Relaxed point defects in CuAl5O8 (F-43m)

Each is one defect in a periodic cell, named by the atoms that it adds and removes. Nearby atoms may have rearranged, and its site needn't be the most stable one. Unless it was free, the lattice is the bulk crystal's, which may come from another functional.

One Cu vacancy (Al30Cu5O48, charge -1), loosely relaxed in r2SCAN:
83
Lattice="8.0191 4.0096 -4.0096 4.0096 -8.0191 -4.0096 -4.0096 -4.0096 -8.0191" pbc="T T T"
O 6.919 -6.919 -14.943
O 2.877 -9.15 -13.156
O 5.14 -6.891 -13.164
O 6.897 -5.136 -13.164
Al 6.996 -6.992 -13.118
Al 5.048 -5.044 -13.07
O 4.947 -3.078 -12.972
Cu 4.011 -8.019 -12.041
Cu 8.017 -4.01 -12.024
O 0.939 -8.946 -11.093
O 7.086 -7.084 -11.102
O 4.943 -4.939 -11.1
O 3.066 -3.076 -11.093
Al 1.034 -6.986 -11.002
Al 2.979 -5.039 -11.002
Al 5.031 -2.925 -11.012
O 2.884 -6.89 -10.903
O 1.127 -5.137 -10.904
O 9.152 -5.131 -10.901
O 6.886 -2.872 -10.91
O 5.109 -1.099 -10.931
Al 2.002 -10.023 -10.026
Al 6.019 -6.008 -10.028
Al 2.001 -1.998 -10.03
O 1.128 -6.889 -9.151
O 2.88 -5.134 -9.15
O 5.132 -2.872 -9.157
O 6.886 -1.119 -9.156
Al 2.98 -6.985 -9.052
Al 1.029 -5.038 -9.055
Al 6.981 -2.969 -9.059
Al 5.031 -1.018 -9.105
O 3.074 -8.953 -8.955
O 4.944 -7.082 -8.953
Al 9.101 -5.028 -9.046
O -0.929 -4.95 -8.964
O 7.088 -4.939 -8.956
O 0.929 -3.071 -8.959
O 8.946 -3.067 -8.963
Al -1.085 -2.986 -9.044
O 3.068 -0.936 -8.952
O 4.947 0.943 -8.951
Cu 4.022 -4.009 -8.024
Cu 8.017 -0.002 -8.018
O 3.069 -7.073 -7.092
O 0.931 -4.942 -7.088
O 8.944 -4.946 -7.084
O -0.93 -3.066 -7.081
O 7.088 -3.074 -7.089
O 4.943 -0.93 -7.09
Al -1.087 -5.026 -7.001
Al 6.979 -5.044 -6.987
Al 1.031 -2.976 -6.992
Al 9.102 -2.985 -7
Al 2.98 -1.03 -6.99
Al 5.046 1.04 -6.985
Al 2.987 -9.036 -6.938
Al 5.032 -6.996 -6.939
O 5.131 -5.142 -6.89
O 2.881 -2.882 -6.898
O 1.128 -1.126 -6.892
O 9.151 -1.129 -6.899
O 6.896 1.137 -6.892
Al 2 -6.014 -6.014
Al 6.017 -2.003 -6.02
O 5.109 -6.918 -5.115
O 1.128 -2.879 -5.142
O 2.882 -1.125 -5.139
O 5.14 1.136 -5.137
O 6.919 2.913 -5.114
Al 5.032 -5.094 -5.036
O 3.069 -4.937 -4.954
Al 2.979 -2.975 -5.048
Al 1.031 -1.028 -5.043
Al 6.995 1.087 -5.036
O 4.943 -3.079 -4.947
O 7.086 -0.929 -4.947
Cu 4.012 0.01 -4.013
O 3.075 -3.078 -3.081
O 0.941 -0.938 -3.081
Al 2.986 -5.095 -2.99
O 2.877 1.125 -2.88
Al 2.004 -2.007 -2.007

One Al vacancy (Al29Cu6O48, charge -3), relaxed in r2SCAN:
83
Lattice="8.0191 4.0096 -4.0096 4.0096 -8.0191 -4.0096 -4.0096 -4.0096 -8.0191" pbc="T T T"
O 6.894 -6.894 -14.921
O 2.899 -9.139 -13.162
O 5.164 -6.883 -13.167
O 6.894 -5.129 -13.157
Al 7.041 -6.983 -13.067
Al 5.067 -5.04 -13.07
O 4.941 -3.08 -12.965
Cu 4.034 -8.001 -12.049
O 0.8 -8.812 -11.239
O 4.95 -4.932 -11.096
O 3.076 -3.083 -11.116
O 7.025 -7.089 -11.04
Al 1.039 -7.043 -11.005
Al 2.977 -5.064 -10.999
Al 5.042 -2.963 -10.996
O 2.899 -6.889 -10.911
O 1.138 -5.166 -10.923
O 9.14 -5.136 -10.895
O 6.884 -2.868 -10.897
O 5.128 -1.137 -10.906
Al 6.011 -6.002 -10.007
Al 2.001 -2.024 -10.038
O 1.137 -6.898 -9.159
O 2.893 -5.155 -9.16
Al 2.983 -7.035 -9.051
Al 1.032 -5.064 -9.062
Al 9.052 -5.045 -9.069
Al 6.982 -2.957 -9.053
O 5.131 -2.869 -9.146
O 6.887 -1.132 -9.147
Al 5.032 -0.982 -9.052
O -0.917 -5.009 -9.004
O 0.981 -3.112 -9.029
O 8.95 -3.076 -8.951
Al -1.025 -2.979 -9.006
O 3.015 -0.991 -8.952
O 4.991 -7.012 -8.92
O 7.086 -4.925 -8.948
O 3.215 -8.805 -8.809
O 4.796 0.789 -8.811
Cu -0.003 -8 -8.008
Cu 4.004 -4.014 -8.012
Cu 8.023 -0.02 -8.003
O -0.794 -3.223 -7.236
O 0.973 -5.007 -7.108
O 8.96 -4.945 -7.1
O 7.098 -3.068 -7.084
Al 2.979 -9.045 -7.039
O 3.093 -7.037 -7.023
Al 5.043 -6.98 -6.969
Al -1.033 -4.992 -6.996
Al 6.986 -5.042 -6.968
Al 0.973 -2.982 -6.984
Al 9.077 -2.971 -6.991
Al 2.946 -1.038 -6.984
O 4.92 -0.985 -7.037
Al 5.033 1.03 -7.04
O 5.149 -5.118 -6.866
O 2.843 -2.889 -6.898
O 1.111 -1.132 -6.891
O 9.17 -1.13 -6.892
O 6.887 1.124 -6.89
Al 2.006 -6.008 -6.017
Al 6.008 -2.006 -6.016
O 5.131 1.124 -5.152
O 6.884 2.874 -5.154
O 5.148 -6.881 -5.134
O 1.108 -2.885 -5.137
O 2.842 -1.125 -5.134
Al 6.981 1.03 -5.065
Al 5.048 -5.036 -4.989
O 3.018 -4.926 -4.987
Al 2.949 -2.977 -5.045
O 4.927 -3.025 -4.997
Al 0.972 -1.037 -5.042
O 7.098 -0.939 -4.954
Cu 4.004 -0.012 -4.01
O 3.018 -3.035 -3.096
Al 3.037 -5.036 -2.985
O 0.973 -0.913 -3.013
O 2.894 1.138 -2.868
Al 2.006 -2.004 -2.014
Cu -0.003 -0.011 -0.024

One interstitial O atom (Al30Cu6O49, charge -2), loosely relaxed in r2SCAN:
85
Lattice="8.0191 4.0096 -4.0096 4.0096 -8.0191 -4.0096 -4.0096 -4.0096 -8.0191" pbc="T T T"
O 6.893 -6.854 -14.782
O 5.116 -6.937 -13.058
O 6.86 -5.136 -13.014
Al 6.964 -6.985 -12.939
Al 5.015 -5.091 -12.918
O 4.943 -3.06 -12.898
Cu 3.852 -8.182 -12.106
Cu -0.037 -11.911 -11.958
O 0.888 -8.95 -11.042
O 7.095 -7.085 -10.999
Al 0.988 -6.926 -10.996
O 4.939 -4.924 -11.013
O 3.093 -3.054 -11.05
Al 5.079 -2.953 -10.967
O 2.833 -6.9 -10.94
O 9.229 -5.188 -10.938
O 1.111 -5.076 -10.891
Al 2.968 -5.041 -10.944
O 6.929 -2.813 -10.948
O 5.135 -1.091 -10.888
Al 1.949 -10.06 -10.027
Al 2.027 -1.982 -9.993
Al 5.988 -5.915 -9.731
O 1.09 -6.872 -9.171
O 6.936 -1.067 -9.169
O 4.809 -7.267 -9.089
Al 2.929 -7.053 -9.085
O 2.874 -5.152 -9.126
Al 9.205 -4.939 -9.107
O 7.43 -4.77 -9.146
Al -1.08 -2.939 -9.095
Al 7.13 -2.915 -9.106
O 5.238 -2.844 -9.146
O 3.029 -9.058 -9.007
Al 1.036 -5.029 -9.036
O 0.913 -3.033 -8.964
Al 5.08 -1.02 -9.027
O -0.942 -4.909 -8.941
O 9.123 -2.963 -8.941
O 3.094 -0.936 -8.906
O 4.935 0.911 -8.912
O 5.562 -5.339 -8.072
Cu 0.088 -8.022 -7.968
Cu 4.051 -3.855 -7.997
Cu 8.086 -0.026 -7.952
O 2.98 -7.278 -7.207
Al 7.067 -5.061 -7.168
Al 4.917 -6.781 -7.089
O 0.96 -4.898 -7.1
O 9.011 -4.91 -7.061
O -0.964 -3.045 -7.125
O 7.136 -3.042 -7.109
Al 3.029 -9.117 -7.029
Al -1.02 -4.998 -7.005
Al 1.026 -2.967 -7
O 4.957 -0.939 -7.041
Al 9.073 -2.944 -6.932
O 1.104 -1.13 -6.947
Al 2.957 -1.019 -6.937
Al 5.046 1.022 -6.916
O 2.854 -2.858 -6.84
O 6.906 1.066 -6.844
O 9.088 -1.118 -6.712
O 3.933 -5.31 -6.456
Al 2.27 -5.896 -6.04
Al 6.011 -2.05 -5.992
O 6.653 -5.039 -5.347
O 1.052 -2.869 -5.159
O 5.135 -6.919 -5.147
O 2.828 -1.135 -5.101
Al 0.97 -1.049 -5.073
O 5.195 1.179 -5.074
O 6.998 2.886 -5.14
Al 4.835 -5.072 -4.95
Al 2.894 -2.97 -4.969
Al 7.017 1.035 -5.006
O 4.874 -3.048 -4.898
O 7.071 -0.951 -4.877
O 2.847 -4.794 -4.583
Cu 3.971 0.056 -4.089
O 0.916 -0.989 -3.097
O 3.057 -2.988 -2.954
O 2.886 1.113 -2.865
Al 2.909 -4.972 -2.804
Al 1.96 -1.945 -1.96

One interstitial O atom (Al30Cu6O49, charge -1, atomic moments summing to 1 μB), loosely relaxed in r2SCAN:
85
Lattice="8.0191 4.0096 -4.0096 4.0096 -8.0191 -4.0096 -4.0096 -4.0096 -8.0191" pbc="T T T"
O 6.891 -6.847 -14.789
O 5.112 -6.924 -13.06
O 6.866 -5.121 -13.015
Al 6.961 -6.973 -12.947
Al 5.019 -5.076 -12.916
O 4.939 -3.058 -12.893
Cu 3.857 -8.171 -12.106
Cu -0.032 -11.919 -11.955
O 0.894 -8.947 -11.042
O 7.093 -7.08 -11.004
Al 0.99 -6.936 -10.991
O 4.937 -4.919 -11
O 3.084 -3.048 -11.036
Al 5.046 -2.95 -10.954
O 2.837 -6.897 -10.931
O 9.231 -5.181 -10.946
O 1.11 -5.086 -10.889
Al 2.966 -5.038 -10.942
O 6.89 -2.821 -10.912
O 5.124 -1.095 -10.87
Al 1.955 -10.061 -10.029
Al 2.01 -1.961 -10.005
Al 6.001 -5.925 -9.759
O 1.093 -6.878 -9.16
O 4.831 -7.261 -9.074
Al 2.934 -7.056 -9.083
O 2.879 -5.138 -9.116
Al 9.2 -4.938 -9.111
O 7.417 -4.783 -9.135
Al -1.09 -2.949 -9.104
O 5.156 -2.85 -9.093
Al 7.113 -2.915 -9.082
O 6.919 -1.077 -9.15
O 3.041 -9.057 -9.009
Al 1.029 -5.033 -9.039
O 0.912 -3.033 -8.976
Al 5.066 -1.002 -9.02
O -0.951 -4.912 -8.939
O 9.106 -2.963 -8.938
O 3.088 -0.931 -8.911
O 4.932 0.919 -8.91
O 5.539 -5.304 -8.076
Cu 0.064 -7.988 -7.924
Cu 4.168 -3.984 -7.872
O 2.995 -7.266 -7.195
Al 7.078 -5.06 -7.159
Al 4.927 -6.825 -7.093
O 0.958 -4.903 -7.102
O 9 -4.899 -7.067
O -0.967 -3.048 -7.132
O 7.112 -3.043 -7.104
Al 3.033 -9.116 -7.031
Al -1.032 -4.998 -6.995
Al 1.032 -2.969 -7.031
O 1.116 -1.138 -6.955
Al 2.962 -1.006 -6.954
O 4.959 -0.941 -7.039
O 2.905 -2.871 -6.92
Al 9.071 -2.935 -6.931
Al 5.05 1.027 -6.92
O 6.913 1.064 -6.85
O 9.081 -1.109 -6.718
O 3.931 -5.279 -6.482
Al 2.245 -5.907 -6.038
Al 6.03 -2.017 -5.967
O 6.657 -5.051 -5.345
O 5.111 -6.911 -5.171
O 1.083 -2.884 -5.195
O 2.843 -1.151 -5.125
Al 0.981 -1.056 -5.083
O 5.193 1.18 -5.079
O 6.994 2.89 -5.144
Al 2.915 -2.976 -4.984
Al 7.016 1.041 -5.005
Al 4.845 -5.075 -4.939
O 4.88 -3.056 -4.919
O 7.075 -0.937 -4.869
O 2.865 -4.813 -4.598
Cu 3.971 0.048 -4.089
Cu 0.088 -4.008 -3.964
O 0.924 -0.994 -3.106
O 3.06 -2.997 -2.965
O 2.865 1.119 -2.89
Al 2.909 -4.97 -2.808
Al 1.961 -1.956 -1.963

One interstitial Cu atom (Al30Cu7O48, charge +1), loosely relaxed in r2SCAN:
85
Lattice="8.0191 4.0096 -4.0096 4.0096 -8.0191 -4.0096 -4.0096 -4.0096 -8.0191" pbc="T T T"
O 6.853 -6.847 -14.858
O 2.896 -9.18 -13.176
O 5.118 -6.817 -13.152
O 6.892 -5.073 -13.163
Al 5.054 -4.958 -13.093
Al 6.963 -6.918 -13.031
O 4.828 -3.022 -12.839
Cu 4.04 -8.021 -12.103
O 1.016 -9.058 -11.145
Al 1.1 -7.055 -11.062
O 7.086 -7.078 -11.115
O 4.938 -4.947 -11.08
O 3.037 -3.092 -11.055
O 5.153 -1.107 -11.092
Al 2.975 -5.074 -10.999
Al 5.027 -3.043 -10.951
O 2.926 -6.927 -10.918
O 1.137 -5.192 -10.946
O 9.138 -5.147 -10.874
O 6.88 -2.871 -10.88
Al 2.053 -10.056 -10.035
Al 6.014 -6.017 -10.03
Al 1.995 -1.999 -10.027
O 1.126 -6.951 -9.204
O 2.859 -5.176 -9.158
O 5.12 -2.803 -9.159
O 6.881 -1.08 -9.159
Al 2.965 -7.012 -9.07
Al 0.998 -5.114 -9.106
Al -0.942 -2.967 -9.063
Al 5.044 -0.974 -9.09
O 3.123 -8.99 -8.969
O 4.969 -7.144 -8.977
Al 9.022 -5.051 -9.033
O 7.071 -4.937 -8.952
O 0.954 -3.105 -8.993
O 8.95 -3.076 -8.955
Al 6.983 -2.95 -9.047
O 3.095 -0.907 -9.009
O 4.943 0.943 -8.98
O -0.94 -4.875 -8.853
Cu 4.11 -4.116 -8.138
Cu 0.025 -7.993 -7.977
O 3.049 -7.099 -7.13
O 0.963 -4.972 -7.109
O 8.954 -4.927 -7.087
O -0.877 -3.074 -7.075
O 7.093 -3.066 -7.114
Al 1.097 -3.023 -7.067
Al 3.014 -1.073 -7.077
O 4.953 -0.921 -7.114
Al 2.932 -9.071 -7.019
Al 5.052 -6.984 -7.04
Al 6.992 -5.05 -6.998
O 2.944 -2.927 -7.015
Al 9.019 -2.926 -6.972
O 1.166 -1.169 -7.019
Al 5.018 1.021 -6.964
O 5.143 -5.184 -6.886
Al -0.932 -5.035 -6.949
O 9.142 -1.078 -6.922
O 6.855 1.113 -6.865
Al 2.003 -6.058 -6.059
Al 6.038 -1.996 -6.053
Al 3.087 -3.079 -5.195
O 1.202 -2.916 -5.234
O 2.907 -1.179 -5.249
Al 1.041 -1.054 -5.227
O 5.195 -7.031 -5.125
O 5.037 -3.129 -5.058
O 5.09 1.122 -5.103
O 6.92 2.847 -5.109
O 3.127 -5.052 -5.04
Al 5.074 -5.096 -5.045
O 7.074 -0.934 -4.952
Al 6.914 0.97 -5.008
Cu 3.729 -7.799 -4.092
Cu 0.032 -3.865 -4.027
Cu 3.915 -0.113 -3.997
O 3.326 -3.296 -3.322
Al 2.99 -5.031 -2.991
Cu 2.17 -1.966 -3.015
O 0.778 -0.809 -2.872
O 2.897 1.121 -2.898
Al 1.232 -1.202 -0.992

One interstitial Al atom (Al31Cu6O48, charge +3), loosely relaxed in r2SCAN:
85
Lattice="8.0191 4.0096 -4.0096 4.0096 -8.0191 -4.0096 -4.0096 -4.0096 -8.0191" pbc="T T T"
O 6.856 -6.792 -14.831
O 2.846 -9.234 -13.167
O 5.102 -6.851 -13.116
O 6.891 -5.087 -13.112
Al 6.951 -6.934 -13.011
Al 5.059 -4.987 -13.043
O 4.884 -3.075 -12.871
Cu 4.021 -8.111 -12.075
O 5.151 -1.117 -11.163
O 0.962 -9.043 -11.134
Al 1.097 -7.138 -11.052
O 7.109 -7.082 -11.071
O 4.916 -4.958 -11.083
O 3.018 -3.097 -11.096
O 2.891 -6.888 -10.969
Al 2.962 -5.051 -11.038
Al 5.016 -3.049 -10.984
O 0.912 -5.215 -10.924
O 9.21 -5.095 -10.888
O 6.866 -2.889 -10.869
Al 2.026 -10.083 -10.052
Al 5.989 -6.021 -10.047
Al 1.991 -2.004 -10.027
O 1.157 -6.963 -9.202
O 2.848 -5.153 -9.208
O 5.056 -2.832 -9.179
O 6.795 -1.112 -9.153
Al 2.996 -7.01 -9.116
O -0.997 -4.971 -9.124
Al 8.947 -4.977 -9.085
Al 4.976 -1.003 -9.093
O 3.121 -9.002 -9.002
O 4.95 -7.126 -8.987
Al 1.046 -5.133 -9.031
O 0.933 -3.12 -8.969
O 8.905 -3.072 -8.955
Al -0.984 -2.996 -9.039
Al 6.912 -2.966 -9.028
O 3.073 -0.907 -8.986
O 4.93 0.931 -8.98
O 7.038 -4.958 -8.947
Cu 4.052 -4.106 -8.051
Cu 11.337 -3.903 -8.062
Cu 0.026 -7.976 -7.961
Al 2.984 -9.106 -7.113
O 3.102 -7.141 -7.134
Al 5.016 -7.015 -7.058
O 0.924 -4.993 -7.132
O 8.914 -4.941 -7.093
O -0.907 -3.134 -7.118
O 7.05 -3.089 -7.096
O 4.93 -0.916 -7.067
Al 6.968 -5.054 -6.986
Al 1.089 -2.989 -7.037
Al 3.033 -1.03 -6.984
Al 5.071 1.048 -7.042
O 6.906 1.097 -6.984
O 5.13 -5.231 -6.876
Al -0.979 -5.075 -6.922
O 2.945 -2.873 -6.933
Al 8.985 -2.918 -6.936
O 1.206 -1.127 -6.902
O 9.113 -1.08 -6.863
Al 1.988 -6.079 -6.052
Al 5.996 -2.028 -6.033
O 7.294 2.811 -5.293
O 5.142 -7.171 -5.151
O 1.18 -2.917 -5.203
O 5.254 1.258 -5.203
Al 3.025 -3.115 -5.134
Al 1.032 -1.083 -5.103
Al 7.038 0.952 -5.133
Al 5.016 -5.148 -5.037
O 3.09 -5.034 -4.993
O 4.982 -3.154 -5.003
O 2.931 -1.169 -4.956
O 7.026 -0.938 -4.949
Cu 0.038 -4.056 -4.128
Cu 4.291 0.355 -3.984
O 3.19 -3.126 -3.215
Al 2.986 -1.319 -3.051
O 1.107 -0.948 -3.075
Al 2.934 -4.961 -2.925
O 2.876 1.007 -2.898
Al 1.11 -1.171 -1.016

O in place of one Cu atom (Al30Cu5O49, charge -1), loosely relaxed in r2SCAN:
84
Lattice="8.0191 4.0096 -4.0096 4.0096 -8.0191 -4.0096 -4.0096 -4.0096 -8.0191" pbc="T T T"
O 7.876 -7.14 -14.592
O 5.3 -6.951 -13.271
O 2.872 -9.141 -13.163
O 6.918 -5.16 -13.247
Al 5.071 -5.071 -13.089
Al 7.107 -6.988 -12.963
O 4.978 -3.108 -12.971
Cu 4.038 -7.923 -12.134
O 0.901 -8.875 -11.157
O 7.096 -7.102 -11.069
O 4.975 -4.99 -11.116
O 3.099 -3.109 -11.08
Al 1.027 -6.973 -11.039
Al 2.986 -5.062 -11.008
Al 5.077 -2.995 -11.01
O 2.881 -6.909 -10.928
O 9.158 -5.188 -10.868
O 1.131 -5.131 -10.934
O 6.93 -2.948 -10.94
O 5.153 -1.201 -10.928
Al 1.819 -10.1 -10.077
Al 6.022 -6.041 -9.996
Al 2.03 -2.02 -10.015
O 1.084 -6.887 -9.186
O 2.864 -5.163 -9.165
O 5.168 -2.943 -9.152
O 6.908 -1.18 -9.169
Al 2.932 -7.022 -9.071
Al 1.011 -5.039 -9.081
Al 7.003 -3.021 -9.094
Al 5.056 -1.08 -9.089
O 3.02 -8.969 -8.978
O 4.915 -7.095 -8.959
Al 9.127 -5.06 -9.031
O -0.95 -4.953 -8.984
O 0.915 -3.078 -8.974
O 8.917 -3.085 -9.005
Al -1.116 -2.986 -9.043
O 7.105 -4.979 -8.944
O 3.102 -0.991 -8.913
O 5.074 0.858 -8.766
Cu 0.073 -8.127 -8.053
Cu 3.966 -4.017 -8.038
O 10.847 -2.753 -7.522
O 3.045 -7.085 -7.105
O 8.985 -4.952 -7.088
O 0.907 -4.948 -7.115
O -0.986 -3.083 -7.102
O 7.107 -3.097 -7.088
Al 9.042 -2.981 -7.061
Al 5.01 -6.991 -6.957
Al -1.066 -5.08 -7.017
Al 6.986 -5.064 -6.99
Al 0.98 -2.964 -7.016
Al 2.959 -1.05 -7
O 4.955 -0.98 -7.041
Al 2.984 -9.064 -6.943
O 5.137 -5.131 -6.92
O 2.839 -2.877 -6.93
O 1.09 -1.11 -6.933
O 9.119 -1.131 -6.906
Al 5.127 0.966 -6.916
O 6.962 1.107 -6.837
Al 1.994 -6.006 -6.033
Al 6.04 -2.026 -6.01
O 1.088 -2.867 -5.174
O 2.837 -1.12 -5.163
O 5.085 -6.888 -5.138
Al 5.014 -5.057 -5.072
Al 2.947 -2.953 -5.094
Al 0.969 -1.032 -5.082
O 5.191 1.096 -5.088
O 6.942 2.906 -5.102
O 3.043 -4.842 -5.047
O 4.931 -3.051 -4.972
Al 7.048 1.087 -5.002
O 7.134 -0.973 -4.942
Cu -0.018 -4.022 -4.056
Cu 3.959 -0.003 -4.033
Al 2.942 -4.964 -3.065
O 3.035 -3.043 -3.111
O 0.913 -0.934 -3.097
O 2.864 1.116 -2.881
Al 1.975 -1.987 -2.02

O in place of one Cu atom (Al30Cu5O49, charge -3), loosely relaxed in r2SCAN:
84
Lattice="8.0191 4.0096 -4.0096 4.0096 -8.0191 -4.0096 -4.0096 -4.0096 -8.0191" pbc="T T T"
Al 7.264 -6.985 -13.541
O 6.91 -5.151 -13.338
O 2.869 -9.139 -13.164
O 5.239 -6.908 -13.238
Al 5.07 -5.102 -13.117
O 4.973 -3.21 -13.025
Cu 4.079 -7.966 -12.126
Cu 8.044 -4.213 -12.093
O 5.248 -1.421 -11.335
O 0.905 -8.889 -11.154
O 4.971 -5.006 -11.096
O 3.091 -3.134 -11.085
Al 5.15 -3.124 -11.075
Al 1.027 -7.036 -11.014
Al 2.994 -5.097 -11.014
O 2.895 -6.945 -10.904
O 1.153 -5.185 -10.934
O 7.003 -3.013 -10.905
O 7.057 -7.124 -10.803
O 9.149 -5.052 -10.723
O 4.753 0.619 -10.528
Al 2.019 -2.002 -10.064
Al 1.848 -10.19 -9.981
Al 6.001 -6.04 -9.937
Al 4.972 -0.903 -9.604
O 5.108 -2.816 -9.252
O 6.802 -1.082 -9.319
O 1.114 -6.914 -9.159
O 2.906 -5.18 -9.159
Al 2.95 -7.053 -9.051
Al 1.065 -5.057 -9.098
O -0.864 -4.978 -9.057
Al 6.932 -2.943 -9.075
O 3.114 -0.9 -9.07
O 0.98 -3.089 -9.018
Al -1.089 -2.983 -9.046
O 8.843 -3.023 -8.972
O 3.048 -8.991 -8.942
O 4.893 -7.11 -8.904
Al 9.138 -4.981 -8.942
O 7.019 -4.92 -8.887
O 4.896 1.214 -8.484
Cu 4.069 -3.965 -8.083
Cu 7.781 0.076 -8.112
O 10.682 -2.774 -7.256
O -0.83 -3.105 -7.178
O 3.042 -7.096 -7.07
Al -1.004 -5.138 -7.144
O 0.96 -4.989 -7.143
O 8.914 -4.924 -7.063
O 7.029 -3.039 -7.09
Al 6.945 -5.043 -6.984
Al 1.028 -2.961 -7.041
Al 8.959 -2.9 -7.034
Al 3 -0.961 -6.973
Al 2.953 -9.064 -6.883
Al 5.006 -7.009 -6.945
O 5.094 -5.137 -6.887
O 2.878 -2.844 -6.948
O 1.124 -1.115 -6.911
O 8.991 -1.043 -6.937
O 4.89 -0.905 -6.869
Al 4.97 1.034 -6.775
O 6.886 1.131 -6.766
Al 1.972 -6.047 -6.009
Al 5.975 -1.979 -5.983
O 5.109 -6.92 -5.152
O 1.1 -2.925 -5.184
Al 2.962 -2.967 -5.098
O 2.812 -1.161 -5.094
Al 0.973 -1.074 -5.054
Al 5.019 -5.103 -5.016
O 3.027 -4.89 -5.039
O 4.915 -3.079 -4.958
Al 7.031 1.096 -4.96
O 5.169 1.176 -4.959
O 6.958 2.925 -5.032
O 7.101 -0.989 -4.907
Cu 3.969 -0.056 -3.995
Al 2.853 -5.005 -3.131
O 3.024 -3.07 -3.117
O 0.907 -0.969 -3.059
O 2.859 1.128 -2.892
Al 1.974 -2.03 -1.998

O in place of one Al atom (Al29Cu6O49, charge -3), loosely relaxed in r2SCAN:
84
Lattice="8.0191 4.0096 -4.0096 4.0096 -8.0191 -4.0096 -4.0096 -4.0096 -8.0191" pbc="T T T"
O 6.773 -6.825 -15.034
O 8.677 -6.541 -13.508
O 5.13 -6.861 -13.186
Al 6.97 -6.885 -13.162
O 6.773 -5.014 -13.222
O 2.874 -9.14 -13.144
Al 4.995 -5.004 -13.11
O 4.937 -3.044 -12.934
Cu 4.002 -7.971 -12.077
Cu 8.053 -4.133 -12.026
Cu 4.044 -0.003 -11.906
O 0.712 -8.763 -11.284
O 7.136 -7.067 -11.127
O 4.949 -4.95 -11.101
O 3.106 -3.074 -11.079
Al 1.009 -7.029 -11.006
Al 2.98 -5.078 -10.986
Al 5.084 -2.992 -11.003
O 2.874 -6.903 -10.908
O 1.138 -5.152 -10.924
O 9.188 -5.177 -10.867
O 6.911 -2.92 -10.95
O 5.179 -1.163 -10.862
Al 6.052 -6.015 -10.05
Al 2.043 -1.978 -10.023
O 1.101 -6.9 -9.158
O 2.891 -5.172 -9.156
O 6.986 -1.255 -9.155
Al 2.947 -7.048 -9.051
Al 1.032 -5.058 -9.069
O 5.171 -2.951 -9.149
Al 7.023 -3.043 -9.11
O -0.916 -4.993 -9.006
O 7.116 -4.96 -8.955
Al 9.093 -5.035 -9.038
O 1.008 -3.08 -9.025
O 8.946 -3.105 -8.984
Al -1.062 -2.977 -8.991
Al 5.123 -1.117 -9.016
O 3.127 -0.901 -8.972
O 5.018 -7.014 -8.949
O 3.229 -8.802 -8.793
O 5.413 0.608 -8.627
Cu 3.967 -4.025 -8.004
O -0.779 -3.236 -7.236
O 0.977 -5.006 -7.132
O 8.958 -4.937 -7.079
O 7.091 -3.097 -7.084
Al 3.022 -9.048 -7.006
O 3.094 -7.032 -7.035
Al 5.042 -6.97 -6.97
Al 6.989 -5.053 -6.95
Al -0.988 -5.023 -6.99
Al 0.982 -2.941 -7.021
Al 9.004 -2.928 -7.024
Al 2.976 -1.009 -7.011
O 4.947 -1.019 -7
O 5.147 -5.115 -6.876
O 2.851 -2.85 -6.936
O 1.135 -1.08 -6.939
O 9.053 -1.091 -6.928
Al 5.123 0.996 -6.903
O 6.986 1.136 -6.764
Al 1.995 -6.008 -6.036
Al 6.032 -2.031 -5.989
O 1.11 -2.839 -5.179
O 2.85 -1.084 -5.17
O 5.111 -6.88 -5.128
Al 2.945 -2.94 -5.08
Al 0.981 -0.998 -5.077
O 5.17 1.13 -5.068
O 6.911 2.929 -5.1
Al 5.018 -5.032 -4.999
O 2.977 -4.887 -5.029
O 4.908 -3.012 -5.007
Al 7.023 1.09 -4.977
O 7.091 -0.936 -4.922
Cu -0.058 -3.937 -4.082
Cu 3.966 -0.016 -3.995
O 2.977 -2.99 -3.132
Al 2.939 -4.976 -3.043
O 0.978 -0.887 -3.012
O 2.891 1.137 -2.848
Al 1.995 -1.983 -2.011
